Relaxed surfaces of Se7Nb8Ta8In (P4mm)

Miller indices refer to the conventional cell with roughly a = 6.8 Å, c = 9.9 Å. A slab's termination, or an adsorbate's site, needn't be the most stable one. Unless it was free, the lattice is the bulk crystal's, which may come from another functional.

A (001) slab (2 In, 16 Nb, 14 Se and 16 Ta atoms), relaxed in r2SCAN+rVV10 with the first 24 atoms held:
48
Lattice="6.7628 0 0 0 6.7628 0 0 0 32.2672" pbc="T T F"
Ta 0 0 11.827
Ta 3.381 0 11.797
Ta 0 3.381 11.797
Ta 3.381 3.381 11.842
Nb 1.713 1.713 13.465
Nb 5.05 1.713 13.465
Nb 1.713 5.05 13.465
Nb 5.05 5.05 13.465
Se 3.381 0 14.582
Se 0 3.381 14.582
Se 3.381 3.381 14.663
In 0 0 15.058
Se 1.698 1.698 17.209
Se 5.065 1.698 17.209
Se 1.698 5.065 17.209
Se 5.065 5.065 17.209
Nb 0 0 18.287
Nb 3.381 0 18.345
Nb 0 3.381 18.345
Nb 3.381 3.381 18.419
Ta 1.688 1.688 20.031
Ta 5.074 1.688 20.031
Ta 1.688 5.074 20.031
Ta 5.074 5.074 20.031
Se 1.694 1.694 7.441
Se 5.069 1.694 7.441
Se 1.694 5.069 7.441
Se 5.069 5.069 7.441
Nb 0 0 8.63
Nb 3.381 0 8.627
Nb 0 3.381 8.627
Nb 3.381 3.381 8.633
Ta 1.688 1.688 10.273
Ta 5.075 1.688 10.273
Ta 1.688 5.075 10.273
Ta 5.075 5.075 10.273
Ta 0 0 21.582
Ta 3.381 0 21.555
Ta 0 3.381 21.555
Ta 3.381 3.381 21.618
Nb 1.705 1.705 23.22
Nb 5.058 1.705 23.22
Nb 1.705 5.058 23.22
Nb 5.058 5.058 23.22
Se 3.381 0 24.335
Se 0 3.381 24.335
Se 3.381 3.381 24.461
In 0 0 24.812

A (001) slab (4 In, 32 Nb, 28 Se and 32 Ta atoms), relaxed in r2SCAN+rVV10 with the first 56 atoms held:
96
Lattice="6.7628 0 0 0 13.5257 0 0 0 34.4186" pbc="T T F"
Ta 1.688 1.688 12.423
Ta 5.074 1.688 12.423
Ta 1.688 5.074 12.423
Ta 5.074 5.074 12.423
Ta 1.688 8.451 12.423
Ta 5.074 8.451 12.423
Ta 1.688 11.837 12.423
Ta 5.074 11.837 12.423
Ta 3.381 0 13.948
Ta 0 3.381 13.948
Ta 3.381 6.763 13.948
Ta 0 10.144 13.948
Ta 0 0 13.978
Ta 3.381 3.381 13.993
Ta 0 6.763 13.978
Ta 3.381 10.144 13.993
Nb 1.713 1.713 15.616
Nb 5.05 1.713 15.616
Nb 1.713 5.05 15.616
Nb 5.05 5.05 15.616
Nb 1.713 8.475 15.616
Nb 5.05 8.475 15.616
Nb 1.713 11.813 15.616
Nb 5.05 11.813 15.616
Se 3.381 0 16.733
Se 0 3.381 16.733
Se 3.381 6.763 16.733
Se 0 10.144 16.733
Se 3.381 3.381 16.815
Se 3.381 10.144 16.815
In 0 0 17.209
In 0 6.763 17.209
Se 1.698 1.698 19.361
Se 5.065 1.698 19.361
Se 1.698 5.065 19.361
Se 5.065 5.065 19.361
Se 1.698 8.461 19.361
Se 5.065 8.461 19.361
Se 1.698 11.827 19.361
Se 5.065 11.827 19.361
Nb 0 0 20.439
Nb 0 6.763 20.439
Nb 3.381 0 20.497
Nb 0 3.381 20.497
Nb 3.381 6.763 20.497
Nb 0 10.144 20.497
Nb 3.381 3.381 20.57
Nb 3.381 10.144 20.57
Ta 1.688 1.688 22.183
Ta 5.074 1.688 22.183
Ta 1.688 5.074 22.183
Ta 5.074 5.074 22.183
Ta 1.688 8.451 22.183
Ta 5.074 8.451 22.183
Ta 1.688 11.837 22.183
Ta 5.074 11.837 22.183
In 0 0 7.624
Se 1.695 1.698 9.58
Se 5.068 1.698 9.58
Se 1.692 5.072 9.591
Se 5.071 5.072 9.591
Se 1.692 8.453 9.591
Se 5.071 8.453 9.591
Se 1.695 11.828 9.58
Se 5.068 11.828 9.58
Nb 0 0 10.812
Nb 3.381 0 10.778
Nb 0 3.381 10.775
Nb 3.381 3.4 10.798
Nb 0 6.763 10.777
Nb 3.381 6.763 10.775
Nb 0 10.145 10.775
Nb 3.381 10.126 10.798
Ta 0 0 23.735
Ta 3.381 0 23.698
Ta 0 3.376 23.705
Ta 0 6.763 23.738
Ta 3.381 6.763 23.715
Ta 0 10.149 23.705
Ta 3.381 3.376 23.759
Ta 3.381 10.15 23.759
Nb 1.671 1.639 25.325
Nb 5.091 1.639 25.325
Nb 1.671 11.886 25.325
Nb 5.091 11.886 25.325
Nb 1.709 5.022 25.377
Nb 5.054 5.022 25.377
Nb 1.709 8.504 25.377
Nb 5.054 8.504 25.377
Se 3.381 0 26.507
Se 0 3.272 26.492
Se 3.381 6.763 26.483
Se 0 10.254 26.492
Se 3.381 3.321 26.584
Se 3.381 10.204 26.584
In 0 6.763 26.919
